Relaxed point defects in C3OF2 (P21/c)

Each is one defect in a periodic cell, named by the atoms that it adds and removes. Nearby atoms may have rearranged, and its site needn't be the most stable one. Unless it was free, the lattice is the bulk crystal's, which may come from another functional.

One O vacancy (C48F32O15, charge +2), loosely relaxed in r2SCAN+rVV10:
95
Lattice="0 10.321 0 -3.8422 5.1605 -8.1026 -13.0792 0 0.1918" pbc="T T T"
C -11.476 5.996 -7.981
C -4.972 6.039 -7.978
C -4.945 11.208 -8.039
C -11.532 11.191 -7.929
F -5.944 12.06 -7.869
F -12.484 6.841 -7.845
F -5.981 6.88 -7.814
F -12.533 12.038 -7.75
C -9.157 5.334 -7.268
C -9.177 10.554 -7.335
C -10.272 6.297 -7.179
C -3.774 6.333 -7.171
C -15.703 10.533 -7.177
C -10.305 11.49 -7.166
C -3.733 11.493 -7.244
C -15.721 5.405 -7.126
F -8.093 10.795 -6.62
F -8.086 5.603 -6.543
O -10.195 7.315 -6.504
F -14.618 10.793 -6.467
O -10.22 12.484 -6.456
O -3.661 12.485 -6.53
F -14.64 5.68 -6.418
O -3.71 7.319 -6.442
O -5.343 9.845 -5.596
O -11.903 4.746 -5.477
O -5.396 4.751 -5.506
F -7.454 8.112 -5.509
O -11.866 9.908 -5.463
F -7.478 13.328 -5.475
F -14.008 8.24 -5.371
F -14.042 13.392 -5.323
C -5.274 8.853 -4.894
C -11.828 3.744 -4.777
C -5.3 3.731 -4.837
C -11.799 8.898 -4.774
C -6.393 13.063 -4.771
C -6.425 7.929 -4.713
C -12.928 7.961 -4.662
C -12.948 13.12 -4.635
F -3.042 9.378 -4.273
F -9.599 4.282 -4.168
F -3.104 4.338 -4.15
C -4.032 8.54 -4.107
F -9.573 9.424 -4.141
C -10.608 3.445 -3.998
C -4.097 3.47 -4.02
C -10.59 8.593 -3.984
C -6.302 11.974 -3.981
C -12.865 6.891 -3.842
C -6.335 6.906 -3.819
F -7.295 11.108 -3.846
C -12.865 12.043 -3.825
F -7.315 6.008 -3.687
F -13.884 6.064 -3.682
F -13.872 11.202 -3.659
C -10.524 2.37 -3.185
C -4.006 2.379 -3.233
C -10.529 7.523 -3.164
C -4.034 7.518 -3.195
C -5.092 11.703 -3.183
C -11.656 6.582 -3.051
C -5.176 6.742 -3.05
C -11.644 11.746 -3.048
F -9.431 2.097 -2.496
F -2.924 2.115 -2.52
F -9.451 7.249 -2.45
O -4.983 10.662 -2.541
O -11.587 5.572 -2.363
F -2.973 7.341 -2.41
O -11.565 10.743 -2.351
O -6.713 3.069 -1.57
F -2.283 4.712 -1.452
O -6.691 8.096 -1.439
O -13.223 8.2 -1.359
F -8.779 9.794 -1.403
F -2.272 9.884 -1.435
O -13.258 2.991 -1.344
F -8.879 4.692 -1.331
C -6.648 4.048 -0.835
C -6.594 9.119 -0.761
C -13.168 4.007 -0.668
C -1.193 4.976 -0.749
C -13.153 9.199 -0.655
C -7.708 10.077 -0.681
C -1.197 10.145 -0.714
C -7.782 4.964 -0.645
F -4.417 3.484 -0.237
C -5.416 4.339 -0.071
F -4.387 8.563 -0.11
F -10.965 3.427 -0.026
F -10.937 8.671 -0.018
C -5.39 9.416 0.029
C -11.952 4.295 0.121
C -11.949 9.504 0.147

One O vacancy (C48F32O15, charge +1, atomic moments summing to 0.6 μB), loosely relaxed in r2SCAN+rVV10:
95
Lattice="0 10.321 0 -3.8422 5.1605 -8.1026 -13.0792 0 0.1918" pbc="T T T"
C -11.48 5.933 -7.986
C -4.93 11.234 -8.038
C -4.97 6.071 -7.913
F -12.48 6.792 -7.858
C -11.532 11.159 -7.949
F -5.928 12.093 -7.864
F -12.517 12.032 -7.787
F -5.974 6.925 -7.727
C -9.153 5.251 -7.287
C -9.186 10.481 -7.318
C -3.711 11.511 -7.254
C -10.268 6.216 -7.19
C -15.685 10.545 -7.185
C -10.303 11.437 -7.179
C -15.703 5.413 -7.104
C -3.761 6.327 -7.116
F -8.084 5.517 -6.552
F -8.094 10.742 -6.612
O -10.182 7.235 -6.519
F -14.593 10.81 -6.479
O -10.206 12.447 -6.496
O -3.635 12.502 -6.537
F -14.616 5.681 -6.395
O -3.695 7.284 -6.344
O -5.344 9.916 -5.678
F -7.41 8.136 -5.63
O -11.907 4.732 -5.475
O -11.846 9.882 -5.495
F -7.504 13.264 -5.486
O -5.471 4.738 -5.446
F -14.008 8.264 -5.377
F -14.055 13.406 -5.28
C -5.252 8.924 -4.974
C -11.825 3.74 -4.759
C -5.345 3.699 -4.812
C -6.377 7.96 -4.844
C -11.793 8.881 -4.789
C -6.42 13.005 -4.777
C -12.936 7.962 -4.654
C -12.948 13.12 -4.605
F -3.018 9.494 -4.36
F -9.596 4.303 -4.174
F -9.558 9.377 -4.172
F -3.184 4.378 -4.084
C -4.032 8.703 -4.131
C -10.598 3.445 -3.996
C -4.137 3.454 -4.003
C -10.593 8.558 -3.998
C -6.308 11.917 -3.997
C -6.328 7.007 -3.875
F -7.28 11.018 -3.87
C -12.9 6.91 -3.825
C -12.85 12.046 -3.807
F -13.933 6.091 -3.648
F -7.319 6.155 -3.648
F -13.852 11.189 -3.631
C -10.499 2.372 -3.199
C -4.029 2.361 -3.232
C -10.555 7.51 -3.164
C -4.02 7.729 -3.173
C -5.099 11.667 -3.199
C -5.195 7.007 -3.057
C -11.62 11.747 -3.051
C -11.696 6.588 -3.039
O -4.976 10.625 -2.557
F -9.392 2.082 -2.526
F -2.958 2.113 -2.494
F -9.488 7.215 -2.431
F -2.969 7.494 -2.401
O -11.639 5.583 -2.34
O -11.53 10.746 -2.35
O -6.718 3.017 -1.561
O -6.674 8.063 -1.502
F -8.869 4.66 -1.357
F -2.29 4.735 -1.428
F -8.761 9.746 -1.428
F -2.278 9.949 -1.384
O -13.28 2.99 -1.3
O -13.246 8.247 -1.33
C -6.657 3.99 -0.814
C -6.579 9.075 -0.795
C -7.778 4.93 -0.654
C -1.188 5 -0.735
C -7.696 10.021 -0.69
C -1.194 10.198 -0.661
C -13.172 4.019 -0.645
C -13.158 9.244 -0.626
F -4.435 3.398 -0.208
F -4.375 8.489 -0.154
F -10.971 3.413 -0.006
C -5.433 4.263 -0.037
F -10.932 8.688 -0.027
C -5.377 9.351 -0.005
C -11.949 4.301 0.132
C -11.938 9.53 0.156

One O vacancy (C48F32O15, charge -1, atomic moments summing to 0.6 μB), relaxed in r2SCAN+rVV10:
95
Lattice="0 10.321 0 -3.8422 5.1605 -8.1026 -13.0792 0 0.1918" pbc="T T T"
C -4.956 6.024 -8.06
C -4.959 11.141 -8.002
C -11.502 11.217 -7.977
F -5.962 6.882 -7.931
F -12.481 6.956 -7.87
F -12.555 12.008 -7.766
F -5.958 12.001 -7.85
C -9.172 5.418 -7.27
C -3.756 6.33 -7.261
C -9.167 10.624 -7.338
C -15.719 5.374 -7.158
C -10.278 6.384 -7.196
C -3.754 11.428 -7.204
C -10.31 11.521 -7.179
C -15.708 10.486 -7.122
F -8.086 5.709 -6.564
O -3.674 7.357 -6.601
F -8.106 10.864 -6.57
F -14.634 5.669 -6.451
O -10.209 7.405 -6.518
O -3.667 12.448 -6.531
F -14.636 10.767 -6.392
O -10.279 12.494 -6.423
O -5.376 4.658 -5.68
O -11.92 4.749 -5.469
O -11.887 9.915 -5.472
O -5.283 9.852 -5.459
F -14.001 8.225 -5.417
F -7.472 8.2 -5.373
F -14.03 13.372 -5.363
F -7.535 13.363 -5.434
C -5.315 3.712 -4.904
C -11.831 3.744 -4.774
C -5.258 8.815 -4.758
C -11.813 8.903 -4.785
C -6.374 7.895 -4.66
C -12.931 7.952 -4.683
C -12.939 13.104 -4.655
C -6.43 13.09 -4.743
F -3.102 4.304 -4.261
C -4.113 3.453 -4.091
F -9.627 4.341 -4.143
F -3.029 9.245 -4.07
F -9.612 9.476 -4.123
C -10.617 3.472 -3.982
C -4.108 8.449 -3.957
C -10.611 8.614 -3.982
C -6.332 12.013 -3.951
C -6.308 6.79 -3.857
C -12.87 6.891 -3.865
F -7.406 5.978 -3.791
F -7.337 11.158 -3.779
C -12.847 12.041 -3.846
F -13.876 6.036 -3.716
F -13.842 11.175 -3.68
C -4.015 2.375 -3.298
C -10.529 2.407 -3.175
C -4.113 7.331 -3.167
C -10.547 7.555 -3.162
C -5.122 11.739 -3.158
C -5.196 6.461 -3.087
C -11.667 6.606 -3.063
C -11.633 11.764 -3.057
F -2.914 2.111 -2.596
F -9.439 2.141 -2.465
O -11.599 5.599 -2.366
F -2.987 7.072 -2.444
F -9.483 7.291 -2.416
O -11.546 10.759 -2.36
O -5.046 10.766 -2.416
O -6.635 3.086 -1.55
F -2.228 4.648 -1.478
O -13.183 3 -1.37
F -8.791 4.739 -1.442
F -2.273 9.801 -1.446
F -8.808 9.859 -1.365
O -13.207 8.141 -1.333
O -6.751 8.107 -1.306
C -6.554 4.129 -0.901
C -7.693 5.039 -0.75
C -13.121 3.994 -0.655
C -1.17 4.929 -0.729
C -6.633 9.164 -0.699
C -1.19 10.098 -0.739
C -7.723 10.151 -0.655
C -13.147 9.154 -0.643
F -4.343 3.585 -0.236
C -5.354 4.444 -0.111
F -10.904 3.437 -0.026
F -10.93 8.607 0.005
F -4.427 8.599 -0.031
C -7.637 0.927 0.109
C -11.92 4.279 0.147
C -5.422 9.472 0.08
C -11.945 9.456 0.152

One F vacancy (C48F31O16, charge +1), loosely relaxed in r2SCAN+rVV10:
95
Lattice="0 10.321 0 -3.8422 5.1605 -8.1026 -13.0792 0 0.1918" pbc="T T T"
C -4.862 11.264 -8.002
C -11.184 11.442 -7.979
C -5.079 5.912 -7.88
F -5.804 12.186 -7.822
F -6.13 6.674 -7.588
C -9.818 11.694 -7.601
F -12.115 12.334 -7.632
C -9.928 14.079 -7.624
C -8.895 10.605 -7.494
C -15.724 5.434 -7.289
C -15.599 10.54 -7.273
C -3.607 11.512 -7.268
O -9.325 12.882 -7.307
C -10.411 6.135 -7.166
C -3.807 6.305 -7.243
C -9.578 4.903 -6.999
F -7.731 10.822 -6.908
F -14.585 5.792 -6.704
F -14.442 10.827 -6.685
O -10.129 7.165 -6.578
O -3.724 7.32 -6.56
O -3.483 12.497 -6.55
F -8.601 5.007 -6.135
O -11.772 9.942 -5.639
F -7.437 8.161 -5.534
F -13.978 8.351 -5.527
O -5.351 9.903 -5.523
F -14.033 13.495 -5.5
O -5.152 4.619 -5.395
O -11.895 4.795 -5.441
F -7.281 13.258 -5.399
C -5.258 8.87 -4.873
C -11.764 8.964 -4.897
C -6.361 7.89 -4.805
C -12.921 8.06 -4.78
C -5.099 3.607 -4.708
C -11.901 3.808 -4.707
C -13.033 13.191 -4.686
C -6.233 12.992 -4.626
F -9.55 9.481 -4.224
F -3.07 9.465 -4.17
C -4.057 8.584 -4.064
C -10.582 8.657 -4.069
F -2.893 4.124 -3.994
C -6.288 6.821 -4
C -3.92 3.292 -3.877
F -9.741 4.345 -3.864
F -7.294 5.962 -3.851
C -12.895 7.01 -3.944
F -14.027 11.218 -3.893
C -13.026 12.086 -3.922
C -10.764 3.493 -3.833
F -13.924 6.183 -3.806
C -6.229 11.954 -3.781
F -7.271 11.138 -3.654
C -3.987 7.507 -3.268
C -5.105 6.558 -3.169
C -10.564 7.612 -3.228
C -10.737 2.389 -3.073
C -11.715 6.696 -3.114
C -11.858 11.749 -3.086
C -3.905 2.24 -3.041
C -5.07 11.666 -2.916
F -2.93 7.236 -2.513
F -9.507 7.315 -2.48
O -11.793 10.69 -2.477
O -5.054 5.591 -2.411
O -11.681 5.704 -2.398
F -2.86 1.954 -2.274
F -9.702 2.091 -2.307
O -5.085 10.721 -2.136
O -6.898 8.15 -1.587
F -8.858 10.036 -1.64
O -6.823 3.108 -1.422
O -13.293 8.168 -1.393
O -13.346 3.016 -1.315
F -2.339 4.757 -1.29
F -2.474 9.612 -1.116
F -8.848 4.901 -0.994
C -7.89 10.139 -0.75
C -6.614 4.099 -0.744
C -1.197 5.014 -0.66
C -6.959 9.003 -0.712
C -13.232 9.148 -0.66
C -13.2 4.022 -0.63
C -1.325 9.994 -0.569
C -7.64 5.148 -0.544
F -10.933 8.734 -0.247
F -4.438 3.325 -0.149
F -10.97 3.391 -0.139
C -5.327 4.281 -0.028
C -11.974 9.521 0.017
C -7.751 0.874 0.072
F -8.599 1.888 0.122
C -11.931 4.285 0.075

One F vacancy (C48F31O16, charge -1), loosely relaxed in r2SCAN+rVV10:
95
Lattice="0 10.321 0 -3.8422 5.1605 -8.1026 -13.0792 0 0.1918" pbc="T T T"
F -5.889 6.939 -7.952
C -11.506 11.176 -7.959
C -4.962 11.193 -8.04
C -11.533 6.016 -7.95
F -5.985 12.036 -7.903
F -12.537 6.87 -7.788
F -12.51 12.035 -7.818
C -15.758 14.661 -7.845
C -9.199 5.377 -7.285
C -15.581 5.536 -7.305
C -3.625 6.408 -7.314
C -9.189 10.521 -7.265
C -3.767 11.515 -7.251
C -10.321 6.318 -7.168
C -15.724 10.585 -7.172
C -10.303 11.472 -7.163
F -8.106 5.671 -6.588
F -8.103 10.802 -6.551
O -10.249 7.331 -6.476
O -3.68 7.36 -6.518
F -14.635 10.872 -6.46
O -10.233 12.483 -6.47
O -3.72 12.523 -6.545
O -5.386 4.742 -5.539
O -11.89 4.766 -5.454
F -7.469 8.193 -5.453
O -11.929 9.883 -5.482
O -5.346 9.872 -5.546
F -7.491 13.359 -5.463
F -14.027 8.166 -5.41
F -14.036 13.447 -5.352
C -5.291 3.725 -4.865
C -5.259 8.855 -4.869
C -11.825 3.757 -4.759
C -6.378 7.907 -4.75
C -11.849 8.883 -4.778
C -6.399 13.082 -4.758
C -12.956 7.921 -4.668
C -12.954 13.143 -4.648
F -3.084 4.3 -4.21
F -3.046 9.416 -4.225
F -9.635 9.463 -4.15
C -4.08 3.434 -4.074
F -9.605 4.304 -4.128
C -4.052 8.561 -4.075
C -10.617 3.453 -3.975
C -10.639 8.606 -3.982
C -6.318 12.012 -3.955
C -6.308 6.85 -3.932
C -12.88 12.064 -3.856
F -7.323 6.005 -3.761
C -12.88 6.866 -3.845
F -7.323 11.152 -3.797
F -13.869 5.988 -3.709
F -13.888 11.21 -3.714
C -3.997 2.359 -3.275
C -3.983 7.502 -3.256
C -10.547 2.379 -3.177
C -10.56 7.551 -3.162
C -5.106 11.725 -3.169
C -5.1 6.559 -3.141
C -11.667 11.747 -3.079
C -11.671 6.592 -3.05
F -2.91 2.086 -2.561
F -9.46 2.086 -2.474
F -2.897 7.226 -2.539
F -9.472 7.278 -2.451
O -5.029 10.717 -2.472
O -11.574 5.579 -2.368
O -5.034 5.556 -2.437
O -11.582 10.718 -2.424
O -13.191 3.01 -1.352
O -6.696 2.975 -1.443
F -2.284 4.643 -1.419
F -8.82 4.661 -1.374
O -6.714 8.149 -1.449
F -8.842 9.825 -1.375
O -13.173 8.152 -1.26
F -2.269 9.782 -1.297
C -6.625 3.987 -0.752
C -6.644 9.163 -0.76
C -7.739 4.939 -0.654
C -1.191 4.941 -0.717
C -7.764 10.108 -0.656
C -1.136 10.11 -0.664
C -13.142 4.017 -0.643
C -13.127 9.131 -0.512
F -4.417 3.421 -0.096
F -4.431 8.598 -0.123
C -1.001 0.954 -0.01
F -10.923 3.499 0.002
C -5.421 4.281 0.045
C -5.433 9.458 0.026
C -11.946 4.338 0.143
F -10.901 8.617 0.053

One interstitial C atom (C49F32O16, charge +2), loosely relaxed in r2SCAN+rVV10:
97
Lattice="0 10.321 0 -3.8422 5.1605 -8.1026 -13.0792 0 0.1918" pbc="T T T"
C -5.014 5.99 -8.062
C -4.999 11.175 -8.07
C -11.322 6.574 -7.963
F -6.031 6.826 -7.905
F -8.454 8.369 -7.916
F -5.957 12.074 -7.885
C -9.389 9.311 -7.754
C -11.447 11.262 -7.698
F -12.377 12.185 -7.612
F -12.441 7.092 -7.358
C -9.144 5.401 -7.262
C -3.803 6.304 -7.279
C -15.745 10.435 -7.295
C -3.745 11.426 -7.333
C -15.752 5.368 -7.201
C -9.115 10.493 -7.131
C -10.154 11.545 -7.046
C -10.17 6.379 -6.919
F -8.02 5.479 -6.588
O -3.732 7.32 -6.601
F -14.618 10.679 -6.642
F -7.936 10.76 -6.642
O -3.611 12.424 -6.635
F -14.667 5.672 -6.506
O -9.939 12.622 -6.492
O -10.125 7.126 -5.973
O -11.923 4.61 -5.901
F -7.25 13.335 -5.729
O -5.254 9.725 -5.606
O -5.226 4.79 -5.524
F -14.114 13.356 -5.544
F -13.777 8.383 -5.384
F -7.485 8.195 -5.337
O -11.626 10.005 -5.248
C -11.89 3.711 -5.065
C -6.188 13.027 -5
C -5.115 3.715 -4.947
C -5.222 8.764 -4.85
C -13.03 13.137 -4.819
C -6.397 7.897 -4.64
C -12.773 8.056 -4.588
F -9.666 4.305 -4.453
C -11.639 8.995 -4.545
C -10.676 3.473 -4.254
F -2.97 9.218 -4.274
C -6.132 11.916 -4.249
C -3.943 3.416 -4.102
F -2.976 4.323 -4.116
C -4.016 8.435 -4.066
F -7.159 11.081 -4.136
F -13.775 6.065 -3.868
C -12.771 6.925 -3.855
C -12.957 12.119 -3.936
C -6.369 6.862 -3.778
F -13.956 11.276 -3.746
F -7.418 6.075 -3.581
C -10.529 8.674 -3.633
F -9.506 9.527 -3.636
C -3.897 2.307 -3.343
C -10.618 2.471 -3.35
C -4.999 11.653 -3.348
C -3.982 7.405 -3.197
C -11.749 11.873 -3.125
C -11.625 6.568 -2.996
C -5.164 6.553 -2.979
C -10.532 7.554 -2.89
F -9.54 2.257 -2.615
O -5.015 10.693 -2.579
F -2.895 2.043 -2.52
F -2.897 7.112 -2.497
O -11.566 5.481 -2.434
O -11.665 10.94 -2.339
O -5.163 5.626 -2.175
F -9.531 7.228 -2.087
O -7.075 2.499 -2.048
O -7.036 8.447 -1.493
F -2.311 9.788 -1.484
O -13.434 2.968 -1.448
O -13.242 8.138 -1.389
F -2.477 4.64 -1.326
C -7.073 2.614 -0.861
F -8.977 10.254 -0.916
F -8.982 4.634 -0.808
C -6.765 9.437 -0.825
C -1.235 10.078 -0.769
C -13.317 3.946 -0.721
C -1.33 4.914 -0.724
C -13.182 9.145 -0.692
C -7.768 10.483 -0.551
F -4.566 8.726 -0.395
F -11.116 3.284 -0.156
C -6.819 3.924 -0.19
C -7.825 4.906 -0.218
F -10.956 8.619 -0.064
C -5.489 9.619 -0.125
C -12.065 4.192 0.024
C -11.977 9.452 0.1

One interstitial C atom (C49F32O16, charge -2), loosely relaxed in r2SCAN+rVV10:
97
Lattice="0 10.321 0 -3.8422 5.1605 -8.1026 -13.0792 0 0.1918" pbc="T T T"
C -4.994 6.073 -8.032
F -8.205 14.21 -8.033
F -6.017 6.902 -7.851
F -14.85 8.55 -7.933
C -15.804 9.474 -7.912
C -11.384 10.984 -7.693
C -10.69 6.485 -7.497
C -9.509 5.732 -7.405
C -8.984 10.83 -7.392
F -12.566 11.57 -7.407
C -3.718 11.556 -7.296
C -3.799 6.351 -7.215
C -10.235 11.588 -7.159
C -15.759 5.409 -7.147
C -15.753 10.538 -7.094
C -11.578 8.678 -6.881
F -7.881 11.34 -6.857
F -8.49 6.222 -6.673
O -10.755 7.606 -6.718
O -3.661 12.574 -6.603
O -3.745 7.331 -6.481
O -10.216 12.654 -6.5
F -14.707 5.628 -6.365
F -14.746 10.725 -6.238
O -11.698 9.312 -5.67
O -5.488 4.872 -5.567
F -7.431 8.502 -5.578
O -5.245 10.062 -5.636
O -11.914 4.755 -5.359
F -7.563 13.499 -5.385
F -14.022 7.943 -5.251
F -14.056 13.384 -5.162
C -5.362 3.87 -4.871
C -5.235 9.066 -4.913
C -6.39 8.182 -4.807
C -11.815 3.733 -4.681
C -6.446 13.213 -4.732
C -11.806 8.41 -4.613
C -12.948 7.636 -4.501
C -12.915 13.097 -4.534
F -3.155 4.49 -4.305
F -3.015 9.517 -4.239
C -4.123 3.596 -4.134
F -9.591 4.287 -4.077
C -4.075 8.724 -4.089
C -10.578 3.404 -3.963
C -6.407 7.128 -3.976
F -9.578 8.86 -4.019
C -6.286 12.1 -4.004
F -7.45 6.314 -3.875
F -7.23 11.169 -3.895
C -10.685 8.117 -3.84
C -12.765 11.972 -3.817
C -12.933 6.524 -3.699
F -13.76 11.089 -3.669
F -14.024 5.749 -3.615
C -3.981 2.51 -3.364
C -10.426 2.257 -3.277
C -4.074 7.675 -3.257
C -5.221 6.762 -3.179
C -5.052 11.832 -3.245
C -11.517 11.638 -3.125
C -10.683 7.028 -2.999
C -11.792 6.143 -2.945
F -9.266 1.959 -2.677
F -2.864 2.253 -2.691
O -5.158 5.699 -2.571
O -4.925 10.817 -2.573
F -3.013 7.356 -2.522
O -11.429 10.601 -2.455
O -11.754 5.026 -2.323
F -9.604 6.751 -2.252
F -2.126 4.856 -1.681
O -13.203 8.313 -1.482
F -8.839 9.447 -1.475
F -2.264 9.957 -1.543
O -6.25 3.005 -1.359
O -6.476 8.034 -1.365
O -13.283 2.952 -1.219
F -8.617 4.179 -0.928
C -1.083 5.084 -0.891
C -6.593 9.133 -0.751
C -7.796 9.917 -0.777
C -1.199 10.209 -0.79
C -13.124 4.042 -0.675
C -13.148 9.283 -0.742
C -6.257 3.954 -0.586
F -3.924 3.873 -0.215
C -7.919 0.799 -0.128
F -9.094 1.45 -0.106
C -1.009 6.161 -0.094
C -7.6 4.437 0.001
C -5.077 4.518 0.014
F -1.976 7.079 -0.037
F -10.965 8.678 -0.032
C -5.539 9.697 0.04
C -11.964 9.542 0.097

One interstitial C atom (C49F32O16, charge +1, atomic moments summing to 0.6 μB), loosely relaxed in r2SCAN+rVV10:
97
Lattice="0 10.321 0 -3.8422 5.1605 -8.1026 -13.0792 0 0.1918" pbc="T T T"
C -5.01 5.989 -8.054
C -4.992 11.181 -8.072
C -11.298 6.582 -7.936
F -6.028 6.829 -7.889
F -8.443 8.384 -7.95
F -5.947 12.089 -7.888
C -9.384 9.323 -7.779
C -11.43 11.26 -7.714
F -12.364 12.187 -7.629
C -3.795 6.301 -7.28
F -12.414 7.09 -7.31
C -15.74 10.439 -7.292
C -3.739 11.43 -7.335
C -15.74 5.372 -7.216
C -9.13 5.405 -7.238
C -9.113 10.506 -7.164
C -10.144 11.551 -7.075
C -10.149 6.397 -6.912
F -7.922 10.776 -6.687
F -8.008 5.48 -6.552
O -3.723 7.31 -6.591
F -14.61 10.692 -6.639
O -3.607 12.427 -6.634
F -14.65 5.686 -6.528
O -9.937 12.629 -6.513
O -10.08 7.163 -5.978
O -11.913 4.627 -5.866
F -7.271 13.325 -5.719
O -5.251 9.727 -5.613
F -14.102 13.369 -5.561
O -5.251 4.782 -5.521
F -7.481 8.2 -5.358
F -13.802 8.358 -5.376
O -11.654 9.983 -5.254
C -11.883 3.721 -5.037
C -6.205 13.014 -4.996
C -5.137 3.706 -4.946
C -5.222 8.765 -4.857
C -13.025 13.138 -4.824
C -6.394 7.893 -4.659
C -12.793 8.033 -4.581
C -11.662 8.978 -4.546
F -9.675 4.327 -4.39
F -2.977 9.234 -4.267
C -6.145 11.901 -4.252
C -10.69 3.491 -4.2
F -7.162 11.052 -4.154
C -3.963 3.409 -4.104
F -2.998 4.32 -4.121
C -4.02 8.44 -4.067
C -12.962 12.117 -3.951
F -13.785 6.042 -3.849
C -12.781 6.909 -3.849
C -6.367 6.857 -3.805
F -13.962 11.265 -3.776
F -9.521 9.519 -3.662
F -7.413 6.063 -3.611
C -10.543 8.665 -3.643
C -5.009 11.645 -3.352
C -3.911 2.304 -3.344
C -10.641 2.488 -3.309
C -3.987 7.409 -3.206
C -11.764 11.875 -3.126
C -5.164 6.547 -3.006
C -11.634 6.563 -2.992
C -10.536 7.544 -2.906
F -9.57 2.26 -2.561
O -5.01 10.681 -2.59
F -2.904 2.043 -2.523
F -2.904 7.114 -2.498
O -11.574 5.483 -2.416
O -11.685 10.929 -2.354
O -5.156 5.606 -2.219
F -9.524 7.215 -2.118
O -7.094 2.444 -2.037
O -7.017 8.455 -1.47
F -2.319 9.784 -1.469
O -13.429 2.977 -1.437
O -13.247 8.145 -1.389
F -2.471 4.642 -1.325
C -7.072 2.604 -0.852
F -8.963 10.29 -0.943
F -8.979 4.629 -0.811
C -6.761 9.439 -0.787
C -1.236 10.081 -0.76
C -13.31 3.955 -0.71
C -1.323 4.924 -0.721
C -13.182 9.15 -0.69
C -7.752 10.489 -0.531
F -4.556 8.728 -0.363
C -6.812 3.92 -0.218
C -7.816 4.903 -0.228
F -11.111 3.283 -0.146
F -10.949 8.622 -0.09
C -5.481 9.622 -0.091
C -12.06 4.197 0.035
C -11.969 9.458 0.087

One interstitial O atom (C48F32O17, charge +2), loosely relaxed in r2SCAN+rVV10:
97
Lattice="0 10.321 0 -3.8422 5.1605 -8.1026 -13.0792 0 0.1918" pbc="T T T"
C -11.379 6.355 -7.983
F -5.881 6.974 -8.025
C -11.634 11.111 -7.976
C -4.919 11.19 -7.983
C -9.524 9.055 -7.944
F -12.399 7.177 -7.827
F -12.642 11.952 -7.848
F -5.913 12.044 -7.816
C -10.109 6.801 -7.478
C -9.072 5.898 -7.427
C -3.721 6.349 -7.288
C -9.27 10.422 -7.253
C -15.691 5.389 -7.213
C -3.702 11.477 -7.198
C -15.67 10.52 -7.121
C -10.48 11.368 -7.122
O -9.996 8.075 -6.992
F -7.954 6.203 -6.827
O -3.656 7.339 -6.571
F -14.587 5.673 -6.545
O -3.613 12.488 -6.511
F -14.597 10.775 -6.393
O -10.402 12.344 -6.405
F -8.687 10.272 -6.054
O -5.483 4.692 -5.684
O -11.646 4.775 -5.565
F -7.528 13.201 -5.576
F -13.902 13.559 -5.483
F -13.999 8.169 -5.379
O -11.924 9.908 -5.384
O -5.268 9.909 -5.445
F -7.448 8.296 -5.248
C -5.36 3.689 -4.995
C -6.436 13.009 -4.864
C -11.68 3.79 -4.836
C -11.858 8.918 -4.663
C -5.203 8.902 -4.75
C -12.865 13.246 -4.729
C -12.942 7.918 -4.624
C -6.345 7.985 -4.595
F -3.143 4.294 -4.399
C -4.132 3.444 -4.205
F -2.967 9.391 -4.153
F -9.45 4.203 -4.143
C -10.516 3.437 -3.996
C -3.984 8.561 -3.993
C -6.328 11.982 -3.993
C -12.853 6.815 -3.857
C -12.877 12.189 -3.888
F -13.814 5.905 -3.792
C -6.273 6.886 -3.821
C -10.69 8.666 -3.797
F -9.735 9.582 -3.807
F -7.321 11.138 -3.774
F -13.938 11.415 -3.755
F -7.298 6.057 -3.677
C -4.033 2.415 -3.334
C -10.54 2.38 -3.158
C -3.901 7.457 -3.218
C -5.132 11.779 -3.156
C -5.035 6.518 -3.114
C -11.662 6.546 -3.026
C -10.591 7.556 -3.044
C -11.717 11.825 -3.05
F -2.954 2.219 -2.602
F -2.802 7.14 -2.561
O -4.957 5.459 -2.507
F -9.497 2.052 -2.415
O -11.562 5.512 -2.377
O -5.066 10.855 -2.352
F -9.53 7.323 -2.29
O -11.733 10.832 -2.335
O -6.805 3.08 -1.771
F -8.878 4.775 -1.57
F -2.241 9.911 -1.538
O -13.18 3.033 -1.374
F -2.238 4.687 -1.416
O -13.255 8.137 -1.349
O -6.755 8.277 -1.233
F -8.899 9.992 -0.994
C -6.765 3.968 -0.938
C -7.832 4.946 -0.782
C -1.174 10.148 -0.802
C -13.112 4.022 -0.654
C -1.159 4.96 -0.706
C -13.169 9.156 -0.676
C -6.629 9.335 -0.644
C -7.72 10.301 -0.504
F -4.519 3.436 -0.375
C -1.07 0.922 -0.016
F -10.891 3.464 -0.03
F -4.549 5.926 0.043
F -10.966 8.585 -0.028
O -4.349 8.972 0.022
C -5.3 9.715 0.04
C -11.901 4.304 0.142
C -11.957 9.449 0.115
